Relaxed point defects in KSbP2Se6 (P21)

Each is one defect in a periodic cell, named by the atoms that it adds and removes. Nearby atoms may have rearranged, and its site needn't be the most stable one. Unless it was free, the lattice is the bulk crystal's, which may come from another functional.

One interstitial Se atom (K6P12Sb6Se37, charge -2), relaxed in r2SCAN+rVV10:
61
Lattice="6.8861 7.9629 0.0232 6.655 0 10.0353 7.1172 -7.9629 -9.9889" pbc="T T T"
P 9.118 -4.222 -8.063
Se 6.492 -6.466 -7.749
Se 10.994 -3.935 -6.901
P 8.263 -5.756 -6.688
Se 11.531 -0.98 -6.598
Sb 11.67 1.296 -5.332
Sb 9.701 -2.186 -5.233
Sb 11.534 -6.406 -4.869
Se 8.01 -4.899 -4.737
Se 13.892 -0.289 -4.439
Se 4.06 -3.167 -3.37
Se 11.421 -3.165 -3.369
P 5.639 -1.61 -3.301
Se 10.03 0.288 -3.252
P 12.929 -1.561 -2.951
Se 16.787 0.587 -2.939
Se 7.376 -2.424 -2.355
Se 6.365 1.65 -2.375
Se 13.213 -6.452 -2.191
P 4.869 0.106 -2.039
Se 14.516 -2.555 -1.888
P 11.757 0.006 -1.81
P 18.619 -0.037 -1.844
Se 12.946 1.785 -1.84
K 8.216 0.086 -0.178
Se 8.983 -4.515 -0.088
Se 16.1 -5.007 0.014
K 12.309 -4.094 0.047
Se 4.557 -0.536 -0.031
K 1.253 -0.192 0.039
Se 9.071 3.369 0.023
K 5.515 3.919 0.003
K 12.252 4.275 0.021
Se 11.28 -0.892 0.084
Se 18.261 -0.762 0.133
K 14.961 0.081 0.157
P 8.694 -3.679 1.847
P 8.835 4.017 2.036
Se 7.362 -2 2.141
Se 14.481 -2.509 2.225
Se 12.839 1.916 2.304
Se 6.286 1.499 2.374
Se 7.328 5.549 2.449
Se 10.544 -3.197 3.006
Se 16.056 0.993 3.147
Se 10.673 4.628 3.12
Se 9.67 0.787 3.176
P 14.682 2.691 3.158
Se 2.682 0.533 3.272
P 8.071 2.306 3.283
Se 12.592 -0.666 4.712
Se 5.635 -0.847 4.819
Sb 8.937 -2.086 4.868
Sb 8.889 5.677 4.928
Sb 11.463 1.747 5.038
Se 14.427 3.619 5.184
Se 7.788 3.213 5.31
Se 9.701 0.75 6.916
Se 10.743 4.642 6.889
P 12.246 6.226 6.88
Se 14.134 5.571 7.72

One interstitial Se atom (K6P12Sb6Se37, charge -4), loosely relaxed in r2SCAN+rVV10:
61
Lattice="6.8861 7.9629 0.0232 6.655 0 10.0353 7.1172 -7.9629 -9.9889" pbc="T T T"
P 9.119 -3.875 -8.125
Se 6.506 -6.31 -7.831
P 8.301 -5.579 -6.89
Se 10.909 -3.333 -6.909
Se 9.811 -7.153 -6.772
Se 12.769 -0.472 -5.339
Se 13.383 -3.452 -5.161
Sb 9.036 -2.24 -5.126
Sb 11.767 -5.99 -4.988
Se 7.926 -4.657 -4.865
Sb 11.611 1.826 -4.786
P 12.575 -1.865 -3.527
P 5.75 -1.765 -3.25
Se 4.127 -3.314 -3.141
Se 10.744 -3.169 -3.119
Se 9.908 0.608 -3.112
Se 16.876 0.736 -3.004
Se 13.221 -6.055 -2.252
Se 7.534 -2.544 -2.293
Se 13.138 1.562 -2.279
Se 14.377 -2.178 -2.213
P 11.767 -0.163 -2.088
Se 6.265 1.519 -2.109
P 4.935 -0.153 -1.937
P 18.721 0.266 -1.909
Se 16.128 -4.527 -0.092
K 1.46 0.224 -0.106
K 5.629 4.07 -0.102
Se 9.201 -4.627 0.043
K 12.416 -3.885 0.01
Se 4.539 -0.951 0.016
Se 11.427 -0.752 -0.046
K 15.209 0.108 0.017
Se 9.258 3.08 -0.043
Se 18.491 -0.559 0.059
K 8.123 -0.078 0.122
K 12.436 3.842 0.085
P 8.812 3.908 1.904
Se 7.627 5.706 1.869
P 8.873 -3.907 2.031
Se 14.323 -2.277 2.204
Se 7.341 -2.411 2.341
Se 6.06 1.669 2.286
Se 13.203 1.521 2.354
Se 10.703 -3.247 3.104
Se 9.46 0.791 3.214
Se 16.578 0.801 3.245
Se 10.602 4.391 3.234
P 14.981 2.315 3.261
P 7.86 2.437 3.323
Se 12.717 -0.892 4.84
Se 5.918 -0.428 4.793
Sb 9.001 -2.312 5.107
Sb 10.911 2.022 5.083
Se 14.679 3.201 5.298
Sb 8.784 5.436 5.4
Se 8.906 3.036 6.397
P 12.529 6.614 6.83
Se 9.761 0.196 6.875
Se 11.125 4.951 6.887
Se 14.346 5.775 7.728

One interstitial Se atom (K6P12Sb6Se37, charge +1, atomic moments summing to 0.7 μB), loosely relaxed in r2SCAN+rVV10:
61
Lattice="6.8861 7.9629 0.0232 6.655 0 10.0353 7.1172 -7.9629 -9.9889" pbc="T T T"
P 9.002 -3.711 -8.118
Se 6.551 -6.22 -7.637
Se 10.729 -2.711 -7.027
P 8.384 -5.44 -6.781
Se 9.922 -7.022 -6.709
Se 12.899 -0.644 -5.324
Sb 8.932 -2.018 -5.003
Sb 11.764 1.779 -4.934
Se 8.043 -4.529 -4.762
Sb 11.57 -6.141 -4.499
Se 10.89 -3.091 -3.315
P 12.536 -1.61 -3.335
Se 4.036 -3.243 -3.176
P 5.59 -1.694 -3.176
Se 10.021 0.739 -3.104
Se 16.733 0.54 -2.861
Se 14.332 -2.467 -2.463
Se 7.462 -2.439 -2.353
Se 13.309 1.658 -2.366
Se 6.49 1.479 -2.295
Se 13.118 -6.362 -2.064
P 11.854 0.085 -2.016
P 4.92 0.015 -1.882
P 18.591 -0.05 -1.771
K 5.599 3.866 -0.319
K 8.448 -0.212 -0.11
Se 9.124 -4.62 0.006
Se 15.968 -4.5 -0.025
K 12.36 -3.904 -0.012
Se 11.651 -0.633 -0.025
Se 9.237 3.204 -0.044
K 12.48 3.894 0.025
Se 4.659 -0.704 0.108
K 1.36 -0.033 0.128
K 15.092 0.002 0.06
Se 18.351 -0.875 0.169
P 8.977 3.889 1.942
P 8.87 -3.897 1.988
Se 6.631 1.187 2.243
Se 14.128 -2.229 2.31
Se 7.417 5.396 2.301
Se 7.413 -2.312 2.352
Se 13.179 1.606 2.495
Se 5.114 3.194 2.745
Se 10.694 -3.271 3.108
Se 10.739 4.613 3.083
Se 9.929 0.646 3.241
Se 16.602 0.82 3.217
P 8.347 2.147 3.241
P 15.03 2.373 3.3
Se 12.546 -0.777 4.836
Se 5.629 -0.562 4.836
Sb 8.944 -2.225 4.9
Sb 8.931 5.541 4.913
Sb 11.6 1.711 5.241
Se 7.925 3.052 5.249
Se 14.736 3.316 5.313
Se 10.81 4.701 6.773
P 12.301 6.348 6.826
Se 9.791 0.769 7.063
Se 14.18 5.657 7.645

One interstitial Se atom (K6P12Sb6Se37, charge +3, atomic moments summing to 0.7 μB), loosely relaxed in r2SCAN+rVV10:
61
Lattice="6.8861 7.9629 0.0232 6.655 0 10.0353 7.1172 -7.9629 -9.9889" pbc="T T T"
P 8.929 -3.907 -8.105
Se 6.428 -6.345 -7.31
Se 10.535 -2.59 -7.081
Se 9.922 -7.047 -6.769
P 8.347 -5.524 -6.644
Se 12.654 -3.402 -6.182
Se 12.917 -1.19 -5.233
Sb 11.491 2.239 -4.987
Se 8.016 -4.546 -4.668
Sb 11.647 -6.269 -4.636
Sb 8.967 -1.991 -4.521
P 5.551 -1.64 -3.196
Se 10.829 -3.289 -3.058
Se 4.029 -3.225 -3.128
P 12.544 -1.873 -3.088
Se 9.962 0.661 -3.133
Se 16.812 0.572 -2.928
Se 13.333 1.399 -2.86
Se 7.45 -2.341 -2.257
Se 13.197 -6.315 -2.213
Se 6.37 1.552 -2.24
Se 14.31 -2.608 -2.15
P 11.805 -0.011 -2.108
P 4.857 0.018 -1.84
P 18.673 0.011 -1.816
Se 9.215 3.151 -0.06
K 12.488 3.608 -0.149
Se 16.054 -4.71 0.036
Se 9.058 -4.618 0.003
Se 11.642 -0.449 -0.031
K 15.093 0.006 0.016
K 1.366 0.074 0.026
K 5.613 3.967 -0.009
K 12.302 -4.041 0.127
Se 4.65 -0.825 0.093
Se 18.436 -0.707 0.16
K 8.278 -0.068 0.171
P 9.071 3.884 1.913
P 8.823 -3.948 2.002
Se 14.205 -2.293 2.211
Se 7.759 5.638 2.2
Se 7.352 -2.385 2.42
Se 13.159 1.544 2.499
Se 6.278 1.741 2.518
Se 10.913 4.518 3.011
Se 10.657 -3.273 3.114
Se 16.649 0.833 3.183
Se 9.713 0.711 3.299
P 8.231 2.314 3.293
P 15.013 2.291 3.279
Se 5.6 -0.709 4.802
Se 12.582 -0.747 4.833
Sb 9.342 5.689 4.818
Sb 8.808 -2.235 4.892
Sb 11.557 1.721 5.332
Se 14.838 3.203 5.337
Se 8.014 3.359 5.278
Se 10.832 4.694 6.851
P 12.345 6.316 6.866
Se 9.735 0.71 7.038
Se 14.23 5.634 7.67

One interstitial Se atom (K6P12Sb6Se37, charge -1, atomic moments summing to 0.6 μB), loosely relaxed in r2SCAN+rVV10:
61
Lattice="6.8861 7.9629 0.0232 6.655 0 10.0353 7.1172 -7.9629 -9.9889" pbc="T T T"
P 9.158 -4.183 -8.071
Se 6.484 -6.393 -7.678
Se 11.03 -3.863 -6.909
P 8.306 -5.731 -6.711
Se 11.621 -0.876 -6.373
Sb 9.606 -2.275 -5.217
Sb 11.507 1.495 -5.226
Sb 11.54 -6.4 -4.843
Se 8.084 -4.833 -4.74
Se 13.756 -0.479 -4.635
Se 4.023 -3.17 -3.369
Se 11.35 -3.222 -3.337
P 5.621 -1.631 -3.311
Se 10.007 0.396 -3.181
P 12.852 -1.623 -2.959
Se 16.747 0.578 -2.948
Se 7.393 -2.416 -2.397
Se 6.361 1.62 -2.394
Se 13.148 -6.443 -2.185
P 4.861 0.082 -2.041
Se 14.491 -2.52 -1.892
Se 13.082 1.733 -1.941
P 18.575 -0.054 -1.834
P 11.791 0.031 -1.841
K 8.203 0.065 -0.165
Se 9.016 -4.514 -0.082
Se 16.125 -4.949 0.004
Se 4.56 -0.569 -0.037
K 1.246 -0.135 0.047
Se 9.099 3.318 -0.004
K 5.567 3.899 -0.004
K 12.284 4.214 -0.043
K 12.323 -4.073 0.082
Se 11.331 -0.815 0.073
Se 18.267 -0.778 0.147
K 15.007 0.093 0.179
P 8.701 -3.689 1.849
P 8.853 3.985 1.999
Se 7.337 -2.035 2.145
Se 14.509 -2.477 2.252
Se 12.869 1.87 2.279
Se 6.263 1.504 2.398
Se 7.399 5.556 2.397
Se 10.545 -3.222 3.021
Se 10.708 4.564 3.093
Se 2.711 0.576 3.232
Se 9.657 0.766 3.185
Se 16.052 1.02 3.22
P 14.656 2.704 3.166
P 8.069 2.299 3.272
Se 12.573 -0.701 4.7
Sb 8.902 -2.092 4.849
Se 5.597 -0.844 4.824
Sb 8.996 5.622 4.907
Sb 11.451 1.721 5.053
Se 14.397 3.614 5.191
Se 7.77 3.24 5.29
Se 9.697 0.744 6.902
Se 10.746 4.61 6.892
P 12.238 6.223 6.888
Se 14.129 5.58 7.721

One interstitial Se atom (K6P12Sb6Se37, charge -3, atomic moments summing to 0.6 μB), loosely relaxed in r2SCAN+rVV10:
61
Lattice="6.8861 7.9629 0.0232 6.655 0 10.0353 7.1172 -7.9629 -9.9889" pbc="T T T"
P 9.099 -3.86 -8.151
Se 6.47 -6.279 -7.731
Se 10.869 -3.221 -7.008
P 8.326 -5.564 -6.868
Se 9.836 -7.105 -6.773
Sb 8.89 -2.109 -5.32
Se 12.867 -0.642 -5.223
Se 8.003 -4.59 -4.85
Sb 11.728 1.778 -4.871
Sb 11.738 -5.919 -4.76
Se 4.158 -3.382 -3.176
Se 10.861 -3.062 -3.233
P 5.787 -1.829 -3.214
P 12.459 -1.569 -3.22
Se 16.821 0.66 -2.967
Se 9.948 0.815 -3.045
Se 7.566 -2.588 -2.253
Se 13.129 -6.019 -2.245
Se 14.263 -2.307 -2.231
Se 13.257 1.651 -2.209
Se 6.271 1.476 -2.127
P 4.95 -0.198 -1.939
P 11.741 0.116 -1.924
P 18.688 0.226 -1.897
Se 16.051 -4.463 -0.141
K 1.467 0.297 -0.134
K 5.601 4.047 -0.139
K 12.304 -3.846 0.044
Se 4.501 -0.977 0.007
K 15.251 0.032 0.013
Se 9.26 3.078 -0.008
Se 9.17 -4.667 0.073
Se 11.427 -0.602 0.061
Se 18.531 -0.578 0.074
K 8.143 -0.143 0.094
K 12.446 3.849 0.142
Se 7.626 5.788 1.794
P 8.761 3.968 1.881
P 8.866 -3.943 2.063
Se 6.096 1.525 2.067
Se 14.267 -2.266 2.212
Se 7.348 -2.434 2.383
Se 13.238 1.461 2.38
Se 10.708 -3.309 3.134
Se 9.444 0.718 3.238
P 7.694 2.457 3.205
Se 16.605 0.765 3.281
P 14.985 2.292 3.314
Se 10.528 4.395 3.267
Se 6.473 4.082 4.418
Se 5.908 -0.302 4.771
Se 12.75 -0.938 4.864
Sb 10.891 1.937 5.044
Sb 9.014 -2.318 5.108
Se 14.668 3.177 5.329
Sb 8.837 5.348 5.326
Se 8.949 2.998 6.452
Se 9.786 0.132 6.842
Se 11.17 4.957 6.801
P 12.547 6.65 6.785
Se 14.337 5.809 7.726

One interstitial Se atom (K6P12Sb6Se37, charge -5, atomic moments summing to 0.7 μB), loosely relaxed in r2SCAN+rVV10:
61
Lattice="6.8861 7.9629 0.0232 6.655 0 10.0353 7.1172 -7.9629 -9.9889" pbc="T T T"
P 9.067 -3.84 -8.142
Se 6.449 -6.256 -8.006
P 8.27 -5.628 -7.03
Se 9.826 -7.077 -6.884
Se 10.874 -3.344 -6.897
Se 13.095 -0.242 -5.312
Se 13.389 -3.453 -5.245
Se 7.745 -4.788 -4.991
Sb 9.022 -2.473 -4.967
Sb 11.621 1.855 -4.753
Sb 11.744 -5.466 -4.483
P 12.694 -1.703 -3.567
P 5.669 -1.789 -3.272
Se 4.032 -3.299 -3.136
Se 9.942 0.518 -3.123
Se 10.507 -3.608 -3.021
Se 16.81 0.63 -2.969
Se 7.442 -2.626 -2.316
Se 13.114 -6.05 -2.16
Se 14.467 -2.102 -2.242
Se 6.272 1.479 -2.162
Se 13.078 1.722 -2.182
P 11.827 -0.094 -2.055
P 4.908 -0.164 -1.951
P 18.648 0.153 -1.912
Se 16.131 -4.461 -0.123
K 1.488 0.223 -0.064
K 5.635 4.002 -0.111
K 12.435 -3.771 -0.009
Se 4.532 -0.938 0.015
Se 11.453 -0.735 -0.035
K 8.2 -0.137 0.006
K 15.243 0.146 0.031
Se 9.309 3.057 -0.036
Se 9.232 -4.599 0.065
Se 18.498 -0.653 0.064
K 12.422 3.903 0.19
P 8.826 3.861 1.915
Se 7.634 5.657 1.863
Se 6.195 1.511 2.009
P 8.902 -3.917 2.064
Se 14.307 -2.222 2.168
Se 7.385 -2.393 2.365
Se 13.228 1.52 2.362
Se 10.706 -3.23 3.156
Se 9.483 0.758 3.22
P 7.777 2.345 3.243
Se 10.618 4.36 3.236
Se 16.598 0.793 3.272
P 15.005 2.305 3.287
Se 12.67 -0.919 4.832
Se 6 -0.35 4.833
Sb 8.899 -2.246 5.077
Sb 10.899 2 5.066
Se 14.679 3.205 5.311
Sb 8.886 5.46 5.426
Se 8.895 3.047 6.369
Se 11.18 4.945 6.832
P 12.582 6.636 6.759
Se 9.717 0.215 6.896
Se 14.328 5.756 7.77

K in place of one Sb atom (K7P12Sb5Se36, charge -2), relaxed in r2SCAN+rVV10:
60
Lattice="6.8861 7.9629 0.0232 6.655 0 10.0353 7.1172 -7.9629 -9.9889" pbc="T T T"
P 9.151 -4.007 -8.045
Se 6.458 -6.431 -7.623
Se 11.004 -3.511 -7.024
P 8.318 -5.677 -6.778
Se 12.823 -0.716 -5.156
K 9.092 -1.665 -5.053
Sb 11.61 -6.165 -4.99
Se 8.001 -4.902 -4.761
Sb 12.199 1.837 -4.694
Se 4.03 -3.212 -3.204
Se 11.086 -3.247 -3.057
P 5.6 -1.654 -3.149
P 12.548 -1.689 -3.119
Se 10.033 0.806 -2.972
Se 16.833 0.773 -3.047
Se 13.281 -6.399 -2.274
Se 14.515 -2.271 -2.344
Se 7.376 -2.442 -2.243
Se 6.319 1.604 -2.196
Se 13.277 1.599 -2.103
P 4.821 0.048 -1.894
P 11.757 0.017 -1.852
P 18.643 0.063 -1.946
K 12.527 -4.052 -0.087
Se 16.01 -4.857 0.009
Se 9.175 -4.598 -0.008
Se 18.332 -0.732 0.016
K 1.21 -0.076 0.01
K 8.285 -0.04 -0.016
Se 9.137 3.316 -0.001
K 5.436 3.945 0.032
Se 4.495 -0.701 0.071
Se 11.522 -0.721 0.138
K 12.38 3.956 0.102
K 15.126 -0.022 0.213
P 8.882 -3.872 1.969
P 8.873 4.065 1.977
Se 14.273 -2.485 2.179
Se 7.401 -2.305 2.287
Se 7.374 5.603 2.308
Se 6.345 1.544 2.356
Se 13.193 1.627 2.474
Se 10.699 -3.195 3.077
Se 10.679 4.709 3.094
Se 2.785 0.697 3.193
Se 9.718 0.82 3.249
Se 16.677 0.929 3.25
P 8.13 2.363 3.251
P 15.073 2.375 3.28
Se 5.685 -0.694 4.74
Sb 8.922 -2.237 4.896
Se 12.566 -0.719 4.852
Sb 8.88 5.752 4.957
Sb 11.495 1.722 5.194
Se 7.803 3.296 5.27
Se 14.695 3.334 5.287
Se 10.71 4.752 6.807
P 12.253 6.337 6.758
Se 9.696 0.725 6.985
Se 14.078 5.571 7.654

K in place of one Sb atom (K7P12Sb5Se36, charge -1, atomic moments summing to 0.6 μB), loosely relaxed in r2SCAN+rVV10:
60
Lattice="6.8861 7.9629 0.0232 6.655 0 10.0353 7.1172 -7.9629 -9.9889" pbc="T T T"
P 9.143 -4.073 -8.064
Se 6.465 -6.43 -7.65
Se 11.012 -3.498 -7.122
P 8.305 -5.707 -6.758
Se 12.811 -0.716 -5.145
K 9.082 -1.637 -4.988
Sb 11.621 -6.202 -4.909
Se 7.997 -4.868 -4.779
Sb 12.115 1.824 -4.667
Se 4.034 -3.222 -3.21
P 5.606 -1.668 -3.156
Se 11.087 -3.255 -3.067
P 12.55 -1.697 -3.112
Se 16.826 0.746 -3.027
Se 10.039 0.805 -2.95
Se 13.265 -6.391 -2.273
Se 14.514 -2.266 -2.328
Se 7.384 -2.443 -2.244
Se 6.336 1.589 -2.249
Se 13.274 1.604 -2.117
P 4.831 0.044 -1.913
P 18.644 0.049 -1.93
P 11.777 0.011 -1.839
K 12.436 -4.052 -0.075
K 5.517 3.964 -0.063
Se 16.021 -4.858 -0.026
Se 9.141 -4.591 -0.004
Se 18.353 -0.74 0.031
K 1.229 -0.108 0.006
K 8.269 -0.042 0.005
Se 9.115 3.33 0.006
Se 4.519 -0.668 0.068
K 12.375 3.968 0.1
Se 11.535 -0.721 0.155
K 15.16 0.03 0.188
P 8.873 -3.878 1.979
P 8.858 4.072 1.985
Se 14.364 -2.466 2.157
Se 7.396 -2.31 2.315
Se 7.357 5.61 2.333
Se 6.304 1.605 2.382
Se 13.199 1.615 2.477
Se 10.701 -3.215 3.079
Se 10.668 4.714 3.097
Se 2.792 0.701 3.208
Se 9.689 0.816 3.242
Se 16.68 0.922 3.268
P 8.125 2.375 3.269
P 15.068 2.371 3.291
Se 5.677 -0.675 4.745
Se 12.539 -0.73 4.842
Sb 8.934 -2.245 4.894
Sb 8.879 5.751 4.936
Sb 11.502 1.724 5.183
Se 7.801 3.308 5.284
Se 14.698 3.326 5.294
Se 10.724 4.748 6.781
P 12.264 6.33 6.763
Se 9.71 0.723 6.966
Se 14.105 5.585 7.634

K in place of one P atom (K7P11Sb6Se36, charge +2), loosely relaxed in r2SCAN+rVV10:
60
Lattice="6.8861 7.9629 0.0232 6.655 0 10.0353 7.1172 -7.9629 -9.9889" pbc="T T T"
Se 7.275 -4.957 -7.477
Se 10.872 -3.735 -6.927
P 9.422 -5.278 -6.458
Se 12.758 -0.456 -5.326
Sb 9.116 -2.24 -4.957
Sb 11.605 1.963 -4.797
Se 8.549 -4.761 -4.454
P 5.675 -1.536 -3.356
Se 4.102 -3.053 -3.319
Se 11.127 -3.054 -3.341
P 12.535 -1.369 -3.304
Se 9.917 0.884 -3.088
Se 16.938 0.524 -2.897
Se 7.588 -2.256 -2.517
Se 14.372 -2.094 -2.412
Se 13.208 1.849 -2.365
Se 6.473 1.7 -2.344
P 5.022 0.117 -1.987
P 11.763 0.274 -1.976
P 18.67 -0.244 -1.763
K 11.966 -3.627 -0.256
Se 8.931 -4.527 -0.12
K 16.153 -3.472 -0.035
K 1.668 -0.758 0.027
Se 4.895 -0.6 0.017
Se 11.539 -0.421 0.012
K 8.288 0.031 0.045
K 12.335 4.053 -0.046
K 15.025 0.229 0.132
Se 9.099 3.327 0.109
Se 18.355 -0.9 0.237
K 5.736 3.611 0.187
Se 14.063 -5.841 0.436
P 8.804 -3.835 1.884
P 8.819 3.969 2.12
Se 7.37 -2.219 2.271
Se 14.066 -2.627 2.43
Se 13.106 1.749 2.417
Se 7.273 5.47 2.54
Se 6.344 1.362 2.593
Se 10.644 -3.117 2.942
Se 2.861 0.63 3.246
Se 16.562 0.918 3.2
P 14.987 2.454 3.221
Se 10.644 4.689 3.153
Se 9.802 0.774 3.297
P 8.158 2.23 3.389
Sb 8.858 -2.077 4.671
Se 12.678 -0.528 4.716
Se 5.607 -1.149 4.9
Sb 8.886 5.637 4.996
Sb 11.559 1.855 5.219
Se 14.748 3.427 5.226
Sb 4.867 1.37 5.328
Se 7.827 3.174 5.395
Se 9.822 0.79 7.041
Se 10.576 4.535 6.972
P 12.247 5.987 6.997
Se 6.285 1.201 7.728
Se 14.064 5.211 7.81

K in place of one P atom (K7P11Sb6Se36, charge +4), loosely relaxed in r2SCAN+rVV10:
60
Lattice="6.8861 7.9629 0.0232 6.655 0 10.0353 7.1172 -7.9629 -9.9889" pbc="T T T"
Se 6.272 -6.9 -8.654
P 9.168 -3.587 -8.298
Se 10.745 -3.73 -6.813
K 8.134 -6.434 -5.934
Se 12.604 -0.645 -5.378
Sb 9.505 -1.972 -5.167
Sb 11.387 1.846 -4.879
Sb 12.328 -5.831 -4.385
Se 7.83 -3.799 -4.215
Se 11.079 -3.126 -3.268
P 5.453 -1.633 -3.289
P 12.617 -1.502 -3.282
Se 3.906 -3.166 -3.241
Se 9.878 0.704 -3.063
Se 16.908 1.031 -2.843
Se 13.201 1.749 -2.464
Se 14.424 -2.229 -2.402
Se 6.493 1.555 -2.397
Se 7.302 -2.528 -2.305
Se 13.398 -6.315 -1.977
P 11.793 0.149 -2.013
P 4.969 0.079 -1.947
P 18.624 0.19 -1.821
Se 9.065 -4.598 -0.122
K 5.65 3.798 -0.067
Se 15.96 -4.776 0.042
K 12.301 -3.815 -0.029
Se 4.916 -0.726 0.025
K 1.729 -0.543 0.002
Se 11.547 -0.538 -0.027
K 15.019 0.144 -0.035
Se 9.07 3.334 0.044
K 12.292 3.825 0.044
K 8.292 0.014 0.091
Se 18.515 -0.559 0.346
P 8.799 -3.896 1.862
P 8.872 3.868 2.085
Se 7.331 -2.322 2.268
Se 14.278 -2.278 2.303
Se 6.24 1.499 2.449
Se 13.072 1.584 2.423
Se 7.455 5.521 2.463
Se 10.639 -3.249 2.971
Se 16.523 0.865 3.1
Se 9.719 0.643 3.244
P 14.93 2.384 3.191
P 8.102 2.149 3.292
Se 10.693 4.282 3.302
Se 3.627 -0.23 3.552
Sb 8.871 -2.195 4.68
Se 12.601 -0.78 4.766
Se 5.611 -0.553 4.816
Sb 8.994 5.721 4.825
Sb 11.522 1.684 5.143
Se 14.74 3.309 5.213
Se 7.892 2.977 5.362
Se 10.639 4.846 7.034
P 12.164 6.373 6.953
Se 9.776 0.79 7.083
Se 14.12 5.746 7.52

K in place of one P atom (K7P11Sb6Se36, charge -2), loosely relaxed in r2SCAN+rVV10:
60
Lattice="6.8861 7.9629 0.0232 6.655 0 10.0353 7.1172 -7.9629 -9.9889" pbc="T T T"
Se 8.923 -5.528 -9.209
Se 13.152 1.423 -7.348
P 8.393 -6.088 -7.205
Se 11.279 -3.569 -6.993
Sb 9.212 -2.295 -5.997
Se 8.469 -4.834 -5.202
Sb 11.149 -5.564 -5.089
Se 12.682 -0.75 -5.127
Sb 11.746 1.717 -4.749
Se 3.984 -3.083 -3.217
P 5.628 -1.613 -3.208
P 12.385 -1.734 -3.114
Se 10.912 -3.299 -2.947
Se 9.911 0.703 -2.929
Se 16.86 0.791 -2.81
Se 7.437 -2.444 -2.435
Se 14.361 -2.29 -2.352
Se 13.429 -6.404 -2.187
Se 6.409 1.641 -2.229
Se 13.211 1.593 -2.206
P 4.931 0.077 -1.893
P 18.745 0.136 -1.89
P 11.717 0.02 -1.845
K 1.406 -0.521 -0.141
Se 9.199 -4.503 0.017
K 16.415 -2.823 0.005
K 8.27 -0.063 -0.001
K 12.481 4.049 -0.036
K 12.497 -4.149 0.113
Se 4.689 -0.633 0.102
Se 18.558 -0.618 0.14
K 15.105 0.318 0.125
Se 9.267 3.307 0.123
K 5.854 3.839 0.101
Se 11.521 -0.699 0.151
P 8.902 -3.796 1.999
P 8.971 4.032 2.114
Se 14.232 -2.121 2.156
Se 7.387 -2.261 2.314
Se 6.37 1.528 2.419
Se 13.148 1.769 2.437
Se 7.493 5.601 2.398
Se 10.662 -3.117 3.152
Se 9.713 0.793 3.342
Se 16.57 0.909 3.285
P 8.129 2.345 3.341
P 15.003 2.471 3.283
Se 10.757 4.677 3.273
Se 2.861 0.404 3.369
Se 5.648 -0.791 4.823
Se 12.602 -0.626 4.83
Sb 8.745 -2.121 4.909
Sb 8.92 5.715 5.05
Sb 11.476 1.76 5.224
Se 7.76 3.28 5.337
Se 14.669 3.376 5.304
P 12.259 6.35 6.815
Se 10.675 4.766 6.98
Se 9.749 0.786 7.086
Se 14.082 5.462 7.637

K in place of one P atom (K7P11Sb6Se36, charge -4), loosely relaxed in r2SCAN+rVV10:
60
Lattice="6.8861 7.9629 0.0232 6.655 0 10.0353 7.1172 -7.9629 -9.9889" pbc="T T T"
P 8.904 -4.466 -7.902
Se 6.233 -6.282 -7.737
Se 10.94 -3.618 -6.915
Sb 11.672 2.011 -5.733
Se 12.068 -0.85 -5.335
Sb 9.269 -2.391 -5.162
K 14.678 0.454 -5.094
Sb 11.025 -5.816 -5.016
Se 8.634 -4.791 -4.416
Se 4.147 -3.203 -3.299
P 5.602 -1.593 -3.285
P 12.34 -1.485 -3.203
Se 10.911 -3.104 -2.925
Se 16.951 0.528 -2.775
Se 9.892 0.986 -2.796
Se 14.342 -2.117 -2.618
Se 7.486 -2.208 -2.458
Se 13.387 1.63 -2.232
Se 6.269 1.664 -2.244
P 4.83 0.059 -1.98
Se 13.387 -6.414 -1.912
P 11.726 0.269 -1.931
P 18.823 -0.013 -1.764
K 12.543 4.038 -0.224
K 8.327 0.023 -0.089
Se 9.144 -4.674 -0.028
Se 15.947 -4.422 -0.027
K 12.49 -3.878 -0.003
Se 4.564 -0.687 0.001
Se 9.332 3.212 -0.009
Se 18.403 -0.965 0.117
Se 11.581 -0.632 0.058
K 15.074 -0.207 0.118
K 5.469 3.845 0.101
K 1.406 0.251 0.369
P 8.871 -3.869 1.916
P 9.01 3.995 1.945
Se 7.471 -2.216 2.179
Se 12.991 1.74 2.229
Se 7.551 5.581 2.264
Se 6.394 1.564 2.373
Se 14.331 -2.557 2.578
Se 10.898 4.573 3.01
Se 10.651 -3.307 3.098
Se 3.233 0.387 3.218
Se 9.702 0.73 3.246
P 8.188 2.349 3.239
P 14.773 2.496 3.174
Se 16.147 0.802 3.274
Se 12.571 -0.605 4.746
Sb 9.336 5.716 4.816
Se 6.054 -0.806 4.935
Sb 8.589 -2.097 5.015
Sb 11.369 1.745 5.153
Se 7.941 3.315 5.218
Se 14.487 3.396 5.215
Se 10.903 4.75 6.847
P 12.507 6.319 6.917
Se 9.653 0.725 6.963
Se 14.343 5.519 7.811
